Relaxed structures from a DFT study of AlCl3 adsorbed on bare cubic TaN(100), distorted

They can include metastable forms and reference structures, such as a clean host or a free molecule. Learned potentials proposed many of the starting structures, and made any amorphous part.

A slab (1 Al, 3 Cl, 48 N and 48 Ta atoms), relaxed in r2SCAN+rVV10 with the first 32 atoms held:
100
Lattice="12.4087 0 0 0 12.4087 0 0 0 26" pbc="T T F"
N 0 0 5
N 3.102 0 5
N 6.204 0 5
N 9.306 0 5
Ta 1.551 1.551 5
Ta 4.653 1.551 5
Ta 7.755 1.551 5
Ta 10.858 1.551 5
N 0 3.102 5
N 3.102 3.102 5
N 6.204 3.102 5
N 9.306 3.102 5
Ta 1.551 4.653 5
Ta 4.653 4.653 5
Ta 7.755 4.653 5
Ta 10.858 4.653 5
N 0 6.204 5
N 3.102 6.204 5
N 6.204 6.204 5
N 9.306 6.204 5
Ta 1.551 7.755 5
Ta 4.653 7.755 5
Ta 7.755 7.755 5
Ta 10.858 7.755 5
N 0 9.306 5
N 3.102 9.306 5
N 6.204 9.306 5
N 9.306 9.306 5
Ta 1.551 10.858 5
Ta 4.653 10.858 5
Ta 7.755 10.858 5
Ta 10.858 10.858 5
Ta 9.141 0.022 7.143
N 4.638 1.355 7.13
N 1.607 1.719 7.103
N 7.771 1.742 7.113
Ta 3.291 3.102 7.13
Ta 9.488 3.102 7.109
N 1.608 4.485 7.103
N 7.772 4.463 7.113
N 4.638 4.85 7.13
Ta 9.141 6.183 7.143
N 4.652 7.578 7.143
N 10.847 7.563 7.138
N 1.593 7.938 7.106
N 7.813 7.91 7.096
Ta 3.299 9.306 7.122
Ta 9.495 9.306 7.124
N 1.594 10.675 7.106
N 7.814 10.704 7.097
N 4.651 11.035 7.143
N 10.846 11.05 7.138
Ta 0.14 0.004 7.205
N 10.854 1.379 7.152
Ta 6.085 3.102 7.233
Ta 12.335 3.102 7.218
N 10.854 4.825 7.152
Ta 0.14 6.2 7.205
Ta 2.916 6.214 7.152
Ta 6.347 6.216 7.249
Ta 6.169 9.307 7.234
Ta 12.329 9.306 7.218
Ta 2.916 12.399 7.152
Ta 6.347 12.397 7.249
Ta 7.666 1.513 9.206
Ta 1.448 1.63 9.222
Ta 4.752 1.625 9.223
Ta 1.447 4.574 9.222
Ta 4.752 4.579 9.222
Ta 7.666 4.692 9.206
Ta 1.451 7.816 9.218
Ta 4.762 7.841 9.247
Ta 10.993 7.859 9.238
Ta 1.451 10.797 9.218
Ta 4.762 10.771 9.247
Ta 10.993 10.753 9.237
Ta 11.014 1.667 9.251
Ta 11.014 4.537 9.251
N 3.093 6.212 9.315
N 9.301 6.207 9.295
Ta 7.659 7.784 9.301
Ta 7.658 10.829 9.301
N 3.093 12.401 9.315
N 9.3 12.406 9.295
N 3.126 3.102 9.429
N 9.332 3.102 9.36
N 3.112 9.306 9.41
N 9.344 9.306 9.359
N 6.129 0.01 9.595
N 12.387 0.002 9.559
N 6.129 6.194 9.595
N 12.387 6.202 9.559
N 6.27 3.102 9.707
N 0.037 9.306 9.882
N 0.035 3.102 9.959
N 6.058 9.306 10.217
Cl 7.958 7.571 11.921
Cl 7.958 11.042 11.921
Al 6.598 9.306 11.965
Cl 5.256 9.306 13.573

A slab (1 Al, 3 Cl, 48 N and 48 Ta atoms), relaxed in r2SCAN+rVV10 with the first 32 atoms held:
100
Lattice="12.4087 0 0 0 12.4087 0 0 0 26" pbc="T T F"
N 0 0 5
N 3.102 0 5
N 6.204 0 5
N 9.306 0 5
Ta 1.551 1.551 5
Ta 4.653 1.551 5
Ta 7.755 1.551 5
Ta 10.858 1.551 5
N 0 3.102 5
N 3.102 3.102 5
N 6.204 3.102 5
N 9.306 3.102 5
Ta 1.551 4.653 5
Ta 4.653 4.653 5
Ta 7.755 4.653 5
Ta 10.858 4.653 5
N 0 6.204 5
N 3.102 6.204 5
N 6.204 6.204 5
N 9.306 6.204 5
Ta 1.551 7.755 5
Ta 4.653 7.755 5
Ta 7.755 7.755 5
Ta 10.858 7.755 5
N 0 9.306 5
N 3.102 9.306 5
N 6.204 9.306 5
N 9.306 9.306 5
Ta 1.551 10.858 5
Ta 4.653 10.858 5
Ta 7.755 10.858 5
Ta 10.858 10.858 5
N 4.654 1.374 7.144
N 10.848 1.359 7.139
N 1.595 1.734 7.106
N 7.815 1.705 7.097
Ta 3.302 3.102 7.122
Ta 9.495 3.102 7.123
N 1.595 4.47 7.106
N 7.815 4.499 7.098
N 4.655 4.83 7.144
N 10.847 4.845 7.139
Ta 9.143 6.226 7.141
N 4.64 7.558 7.128
N 1.61 7.922 7.104
N 7.771 7.946 7.113
Ta 3.292 9.306 7.13
Ta 9.486 9.307 7.108
N 1.61 10.69 7.104
N 7.771 10.667 7.113
N 4.638 11.055 7.128
Ta 9.144 12.387 7.141
Ta 2.916 0.011 7.152
Ta 6.17 3.102 7.234
Ta 12.329 3.102 7.219
Ta 0.141 6.208 7.205
Ta 2.917 6.194 7.152
N 10.855 7.584 7.153
Ta 6.083 9.307 7.231
Ta 12.337 9.306 7.218
N 10.856 11.029 7.153
Ta 0.141 12.404 7.205
Ta 6.348 0.012 7.252
Ta 6.349 6.192 7.252
Ta 1.451 1.612 9.218
Ta 4.764 1.637 9.248
Ta 10.994 1.656 9.238
Ta 10.994 4.548 9.238
Ta 1.452 4.593 9.218
Ta 4.764 4.568 9.248
Ta 7.668 7.714 9.206
Ta 1.448 7.836 9.222
Ta 4.752 7.827 9.22
Ta 1.448 10.776 9.222
Ta 4.752 10.786 9.22
Ta 7.667 10.9 9.206
N 3.094 0.009 9.314
N 9.3 0.001 9.296
Ta 7.66 1.577 9.301
Ta 7.66 4.627 9.301
N 3.095 6.196 9.315
N 9.3 6.203 9.296
Ta 11.017 7.873 9.251
Ta 11.017 10.74 9.252
N 3.115 3.102 9.409
N 9.343 3.102 9.36
N 3.128 9.306 9.429
N 9.334 9.307 9.358
N 6.129 6.214 9.599
N 12.387 6.206 9.558
N 6.129 12.399 9.599
N 12.388 12.407 9.558
N 6.271 9.306 9.702
N 0.038 3.102 9.882
N 0.037 9.306 9.963
N 6.06 3.102 10.217
Cl 7.959 1.366 11.923
Cl 7.959 4.838 11.923
Al 6.599 3.102 11.966
Cl 5.252 3.102 13.57

A slab (1 Al, 3 Cl, 48 N and 48 Ta atoms), relaxed in r2SCAN+rVV10 with the first 32 atoms held:
100
Lattice="12.4087 0 0 0 12.4087 0 0 0 26" pbc="T T F"
N 0 0 5
N 3.102 0 5
N 6.204 0 5
N 9.306 0 5
Ta 1.551 1.551 5
Ta 4.653 1.551 5
Ta 7.755 1.551 5
Ta 10.858 1.551 5
N 0 3.102 5
N 3.102 3.102 5
N 6.204 3.102 5
N 9.306 3.102 5
Ta 1.551 4.653 5
Ta 4.653 4.653 5
Ta 7.755 4.653 5
Ta 10.858 4.653 5
N 0 6.204 5
N 3.102 6.204 5
N 6.204 6.204 5
N 9.306 6.204 5
Ta 1.551 7.755 5
Ta 4.653 7.755 5
Ta 7.755 7.755 5
Ta 10.858 7.755 5
N 0 9.306 5
N 3.102 9.306 5
N 6.204 9.306 5
N 9.306 9.306 5
Ta 1.551 10.858 5
Ta 4.653 10.858 5
Ta 7.755 10.858 5
Ta 10.858 10.858 5
N 4.564 1.379 7.107
N 10.821 1.366 7.126
N 7.776 1.709 7.145
N 1.596 1.752 7.103
Ta 9.468 3.105 7.116
N 1.575 4.479 7.1
N 7.768 4.46 7.11
N 10.857 4.833 7.132
N 4.679 4.857 7.065
Ta 9.169 6.202 7.123
N 4.671 7.538 7.085
N 10.845 7.589 7.137
N 1.594 7.91 7.097
N 7.768 7.938 7.122
Ta 9.452 9.319 7.114
N 1.592 10.667 7.099
N 4.568 11.024 7.108
N 10.847 11.037 7.134
Ta 9.135 12.389 7.103
Ta 0.127 0.01 7.185
Ta 2.86 0.003 7.152
Ta 6.058 3.083 7.213
Ta 12.314 3.099 7.217
Ta 3.293 3.154 7.17
Ta 0.18 6.202 7.203
Ta 2.932 6.19 7.21
Ta 3.296 9.254 7.161
Ta 6.052 9.307 7.229
Ta 12.312 9.315 7.219
N 7.743 10.683 7.152
Ta 6.265 12.406 7.217
Ta 6.354 6.199 7.252
Ta 7.63 1.416 9.245
Ta 4.776 1.45 9.223
Ta 1.43 1.636 9.221
Ta 10.962 1.653 9.232
Ta 4.791 4.521 9.226
Ta 10.959 4.538 9.228
Ta 7.697 4.749 9.197
Ta 7.681 7.669 9.209
Ta 1.355 7.915 9.231
Ta 4.736 7.887 9.236
Ta 10.957 7.886 9.232
Ta 1.423 10.794 9.219
Ta 10.962 10.766 9.235
Ta 4.77 10.949 9.227
Ta 7.626 10.963 9.249
N 3.058 0.003 9.347
Ta 1.356 4.551 9.273
N 9.299 12.4 9.348
N 3.11 3.053 9.374
N 9.313 3.087 9.357
N 9.318 6.216 9.37
N 9.302 9.325 9.366
N 3.096 9.366 9.37
N 12.364 0.008 9.548
N 6.308 3.048 9.523
N 3.07 6.202 9.49
N 12.343 6.231 9.466
N 6.129 6.217 9.555
N 6.275 9.337 9.575
N 12.369 3.056 9.923
N 12.387 9.343 9.946
N 6.187 12.404 9.961
Al 3.286 6.039 11.316
Cl 4.724 4.475 11.854
Cl 4.248 7.877 11.95
Cl 1.438 5.249 12.071

A slab (1 Al, 3 Cl, 48 N and 48 Ta atoms), relaxed in rev-vdW-DF2 with the first 32 atoms held:
100
Lattice="12.4534 0 0 0 12.4534 0 0 0 26.0936" pbc="T T F"
N 0 0 5.018
N 3.113 0 5.018
N 6.226 0 5.018
N 9.339 0 5.018
Ta 1.557 1.557 5.018
Ta 4.67 1.557 5.018
Ta 7.783 1.557 5.018
Ta 10.897 1.557 5.018
N 0 3.113 5.018
N 3.113 3.113 5.018
N 6.226 3.113 5.018
N 9.339 3.113 5.018
Ta 1.557 4.67 5.018
Ta 4.67 4.67 5.018
Ta 7.783 4.67 5.018
Ta 10.897 4.67 5.018
N 0 6.226 5.018
N 3.113 6.226 5.018
N 6.226 6.226 5.018
N 9.339 6.226 5.018
Ta 1.557 7.783 5.018
Ta 4.67 7.783 5.018
Ta 7.783 7.783 5.018
Ta 10.897 7.783 5.018
N 0 9.339 5.018
N 3.113 9.339 5.018
N 6.226 9.339 5.018
N 9.339 9.339 5.018
Ta 1.557 10.897 5.018
Ta 4.67 10.897 5.018
Ta 7.783 10.897 5.018
Ta 10.897 10.897 5.018
N 1.571 1.729 7.149
N 7.823 1.715 7.124
N 1.571 4.497 7.149
N 7.822 4.511 7.124
N 1.576 7.952 7.145
N 7.792 7.955 7.144
N 1.576 10.728 7.145
N 7.792 10.724 7.144
Ta 2.947 0 7.169
Ta 6.357 0.015 7.247
N 4.657 1.39 7.17
N 10.876 1.372 7.16
Ta 3.271 3.113 7.174
Ta 9.501 3.113 7.184
N 4.657 4.837 7.17
N 10.877 4.855 7.16
Ta 0.117 6.229 7.239
Ta 2.947 6.227 7.169
Ta 6.357 6.212 7.247
Ta 9.164 6.237 7.176
N 4.654 7.604 7.166
N 10.88 7.611 7.164
Ta 3.268 9.34 7.169
Ta 9.496 9.34 7.172
Ta 12.346 9.34 7.248
N 4.655 11.076 7.166
N 10.881 11.069 7.164
Ta 9.164 12.443 7.176
Ta 0.117 12.451 7.239
Ta 6.178 3.113 7.254
Ta 12.345 3.113 7.253
Ta 6.116 9.34 7.261
Ta 1.485 1.563 9.259
Ta 4.762 1.645 9.282
Ta 7.699 1.597 9.339
Ta 11.003 1.63 9.271
Ta 4.762 4.582 9.282
Ta 7.699 4.629 9.339
Ta 11.003 4.596 9.272
Ta 1.486 4.663 9.259
N 9.327 6.228 9.338
Ta 1.472 7.803 9.258
Ta 7.691 7.819 9.257
Ta 4.757 7.866 9.278
Ta 11.002 7.863 9.279
Ta 4.757 10.814 9.278
Ta 11.002 10.816 9.279
Ta 1.472 10.877 9.258
Ta 7.691 10.861 9.257
N 9.327 12.451 9.338
N 3.103 0.003 9.383
N 9.378 3.113 9.435
N 3.102 6.223 9.383
N 3.11 3.113 9.464
N 3.115 9.34 9.466
N 9.356 9.34 9.461
N 6.174 6.241 9.571
N 12.427 6.228 9.621
N 6.174 12.439 9.571
N 12.427 12.452 9.621
N 0.047 3.113 9.762
N 0.037 9.34 9.811
N 6.249 9.34 9.806
N 6.09 3.113 10.223
Cl 7.961 1.365 11.955
Al 6.594 3.113 12
Cl 7.961 4.861 11.954
Cl 5.237 3.113 13.609

A slab (1 Al, 3 Cl, 48 N and 48 Ta atoms), relaxed in vdW-DF2 with the first 32 atoms held:
100
Lattice="12.7711 0 0 0 12.7711 0 0 0 26.7592" pbc="T T F"
N 0 0 5.146
N 3.193 0 5.146
N 6.385 0 5.146
N 9.578 0 5.146
Ta 1.596 1.596 5.146
Ta 4.789 1.596 5.146
Ta 7.981 1.596 5.146
Ta 11.175 1.596 5.146
N 0 3.193 5.146
N 3.193 3.193 5.146
N 6.385 3.193 5.146
N 9.578 3.193 5.146
Ta 1.596 4.789 5.146
Ta 4.789 4.789 5.146
Ta 7.981 4.789 5.146
Ta 11.175 4.789 5.146
N 0 6.385 5.146
N 3.193 6.385 5.146
N 6.385 6.385 5.146
N 9.578 6.385 5.146
Ta 1.596 7.981 5.146
Ta 4.789 7.981 5.146
Ta 7.981 7.981 5.146
Ta 11.175 7.981 5.146
N 0 9.578 5.146
N 3.193 9.578 5.146
N 6.385 9.578 5.146
N 9.578 9.578 5.146
Ta 1.596 11.175 5.146
Ta 4.789 11.175 5.146
Ta 7.981 11.175 5.146
Ta 11.175 11.175 5.146
N 1.675 1.775 7.324
N 8.053 1.772 7.301
Ta 3.419 3.193 7.325
Ta 9.797 3.192 7.326
N 1.675 4.611 7.324
N 8.053 4.612 7.302
N 1.675 8.159 7.32
N 8.053 8.156 7.317
Ta 3.42 9.578 7.32
Ta 9.799 9.579 7.322
N 1.675 10.997 7.32
N 8.053 11 7.317
Ta 0.142 0 7.416
Ta 3.001 0 7.389
Ta 6.534 0.01 7.446
Ta 9.39 0.002 7.401
N 4.783 1.414 7.379
N 11.162 1.406 7.38
N 4.783 4.971 7.378
N 11.161 4.98 7.38
Ta 0.141 6.385 7.416
Ta 3.002 6.385 7.389
Ta 6.535 6.375 7.446
Ta 9.389 6.383 7.401
N 4.776 7.787 7.378
N 11.158 7.79 7.381
N 4.775 11.37 7.378
N 11.159 11.366 7.381
Ta 6.37 3.192 7.487
Ta 12.724 3.193 7.453
Ta 6.329 9.579 7.454
Ta 12.716 9.578 7.452
N 3.18 0.012 9.544
N 9.552 0.006 9.526
Ta 1.485 1.684 9.524
Ta 4.928 1.7 9.546
Ta 1.486 4.701 9.524
Ta 4.928 4.686 9.546
N 3.181 6.373 9.545
N 9.552 6.379 9.526
Ta 1.479 8.067 9.521
Ta 7.852 8.065 9.521
Ta 1.479 11.088 9.521
Ta 7.851 11.092 9.521
Ta 7.891 1.63 9.59
Ta 11.364 1.729 9.557
N 9.658 3.192 9.611
Ta 11.364 4.657 9.557
Ta 7.891 4.755 9.59
Ta 4.952 8.104 9.556
Ta 11.355 8.113 9.556
N 9.624 9.578 9.636
Ta 11.355 11.044 9.557
Ta 4.952 11.053 9.556
N 3.22 3.193 9.655
N 3.232 9.578 9.65
N 6.324 6.406 9.826
N 12.749 6.388 9.823
N 6.324 12.75 9.826
N 12.749 12.768 9.822
N 0.053 3.193 10.279
N 0.05 9.578 10.274
N 6.422 9.578 10.267
N 6.231 3.193 10.561
Cl 8.153 1.426 12.287
Al 6.765 3.193 12.337
Cl 8.153 4.959 12.287
Cl 5.41 3.193 13.968

A slab (48 N and 48 Ta atoms), relaxed in rev-vdW-DF2 with the first 32 atoms held:
96
Lattice="12.4534 0 0 0 12.4534 0 0 0 26.0936" pbc="T T F"
N 0 0 5.018
N 3.113 0 5.018
N 6.226 0 5.018
N 9.339 0 5.018
Ta 1.557 1.557 5.018
Ta 4.67 1.557 5.018
Ta 7.783 1.557 5.018
Ta 10.897 1.557 5.018
N 0 3.113 5.018
N 3.113 3.113 5.018
N 6.226 3.113 5.018
N 9.339 3.113 5.018
Ta 1.557 4.67 5.018
Ta 4.67 4.67 5.018
Ta 7.783 4.67 5.018
Ta 10.897 4.67 5.018
N 0 6.226 5.018
N 3.113 6.226 5.018
N 6.226 6.226 5.018
N 9.339 6.226 5.018
Ta 1.557 7.783 5.018
Ta 4.67 7.783 5.018
Ta 7.783 7.783 5.018
Ta 10.897 7.783 5.018
N 0 9.339 5.018
N 3.113 9.339 5.018
N 6.226 9.339 5.018
N 9.339 9.339 5.018
Ta 1.557 10.897 5.018
Ta 4.67 10.897 5.018
Ta 7.783 10.897 5.018
Ta 10.897 10.897 5.018
N 10.871 1.375 7.149
N 7.809 1.738 7.149
N 7.809 4.489 7.148
N 10.872 4.852 7.149
N 10.871 7.602 7.149
N 7.808 7.966 7.148
N 7.808 10.714 7.148
N 10.872 11.078 7.149
Ta 2.971 0.001 7.161
Ta 6.359 0 7.237
Ta 9.155 -0.001 7.179
N 4.662 1.388 7.166
N 1.566 1.725 7.165
Ta 3.257 3.113 7.162
Ta 9.523 3.113 7.179
Ta 12.322 3.113 7.239
N 1.565 4.501 7.165
N 4.662 4.839 7.166
Ta 2.971 6.226 7.161
Ta 6.358 6.227 7.238
Ta 9.155 6.227 7.179
N 4.661 7.614 7.165
N 1.567 7.952 7.165
Ta 3.256 9.34 7.162
Ta 9.524 9.34 7.178
Ta 12.323 9.34 7.238
N 1.567 10.728 7.165
N 4.661 11.066 7.165
Ta 0.103 0 7.26
Ta 6.125 3.113 7.26
Ta 0.103 6.227 7.26
Ta 6.123 9.34 7.26
Ta 1.461 1.477 9.274
Ta 10.981 1.542 9.264
Ta 4.766 1.639 9.276
Ta 7.696 1.577 9.265
Ta 4.766 4.588 9.276
Ta 7.696 4.65 9.265
Ta 1.461 4.749 9.274
Ta 10.981 4.685 9.264
Ta 1.462 7.704 9.274
Ta 7.698 7.802 9.264
Ta 10.984 7.768 9.264
Ta 4.767 7.865 9.275
Ta 4.767 10.815 9.275
Ta 7.698 10.877 9.264
Ta 10.983 10.911 9.264
Ta 1.462 10.977 9.274
N 3.115 0.001 9.412
N 9.311 0 9.428
N 3.113 3.113 9.413
N 9.371 3.113 9.433
N 3.115 6.226 9.411
N 9.311 6.226 9.428
N 3.113 9.34 9.413
N 9.372 9.34 9.432
N 6.197 0 9.614
N 0.029 3.113 9.62
N 6.197 6.227 9.615
N 0.031 9.34 9.62
N 12.413 0 9.772
N 6.265 3.113 9.784
N 12.414 6.226 9.773
N 6.267 9.34 9.779

A slab (48 N and 48 Ta atoms), relaxed in vdW-DF2 with the first 32 atoms held:
96
Lattice="12.7711 0 0 0 12.7711 0 0 0 26.7592" pbc="T T F"
N 0 0 5.146
N 3.193 0 5.146
N 6.385 0 5.146
N 9.578 0 5.146
Ta 1.596 1.596 5.146
Ta 4.789 1.596 5.146
Ta 7.981 1.596 5.146
Ta 11.175 1.596 5.146
N 0 3.193 5.146
N 3.193 3.193 5.146
N 6.385 3.193 5.146
N 9.578 3.193 5.146
Ta 1.596 4.789 5.146
Ta 4.789 4.789 5.146
Ta 7.981 4.789 5.146
Ta 11.175 4.789 5.146
N 0 6.385 5.146
N 3.193 6.385 5.146
N 6.385 6.385 5.146
N 9.578 6.385 5.146
Ta 1.596 7.981 5.146
Ta 4.789 7.981 5.146
Ta 7.981 7.981 5.146
Ta 11.175 7.981 5.146
N 0 9.578 5.146
N 3.193 9.578 5.146
N 6.385 9.578 5.146
N 9.578 9.578 5.146
Ta 1.596 11.175 5.146
Ta 4.789 11.175 5.146
Ta 7.981 11.175 5.146
Ta 11.175 11.175 5.146
N 1.669 1.779 7.323
N 8.054 1.777 7.322
Ta 3.418 3.193 7.324
Ta 9.803 3.192 7.323
N 1.669 4.607 7.323
N 8.054 4.608 7.322
N 1.669 8.164 7.323
N 8.055 8.165 7.323
Ta 3.418 9.578 7.325
Ta 9.804 9.579 7.322
N 1.669 10.992 7.323
N 8.055 10.992 7.323
Ta 0.139 0 7.42
Ta 2.998 0 7.392
Ta 6.523 0 7.421
Ta 9.383 -0.001 7.392
N 4.769 1.401 7.374
N 11.155 1.401 7.374
N 4.77 4.984 7.374
N 11.154 4.984 7.374
Ta 0.138 6.385 7.42
Ta 2.998 6.386 7.392
Ta 6.524 6.385 7.421
Ta 9.383 6.386 7.392
N 4.77 7.787 7.375
N 11.154 7.787 7.375
N 4.768 11.37 7.375
N 11.155 11.37 7.375
Ta 6.329 3.192 7.451
Ta 12.715 3.193 7.451
Ta 6.329 9.579 7.45
Ta 12.714 9.578 7.451
Ta 1.482 1.667 9.521
Ta 7.866 1.668 9.521
Ta 1.482 4.719 9.521
Ta 7.866 4.717 9.521
Ta 1.481 8.052 9.52
Ta 7.865 8.051 9.52
Ta 1.481 11.104 9.52
Ta 7.865 11.106 9.52
N 3.16 0 9.555
N 9.544 0 9.554
Ta 4.959 1.72 9.554
Ta 11.346 1.722 9.553
N 3.239 3.193 9.644
N 9.624 3.192 9.642
Ta 4.959 4.665 9.554
Ta 11.346 4.663 9.553
N 3.161 6.385 9.555
N 9.544 6.385 9.554
Ta 4.957 8.105 9.554
Ta 11.346 8.107 9.553
N 3.237 9.578 9.644
N 9.625 9.578 9.64
Ta 11.346 11.049 9.553
Ta 4.957 11.051 9.554
N 6.353 0 9.836
N 12.74 0 9.834
N 6.354 6.385 9.836
N 12.74 6.385 9.835
N 0.052 3.193 10.247
N 6.435 3.193 10.25
N 0.051 9.578 10.248
N 6.436 9.578 10.245
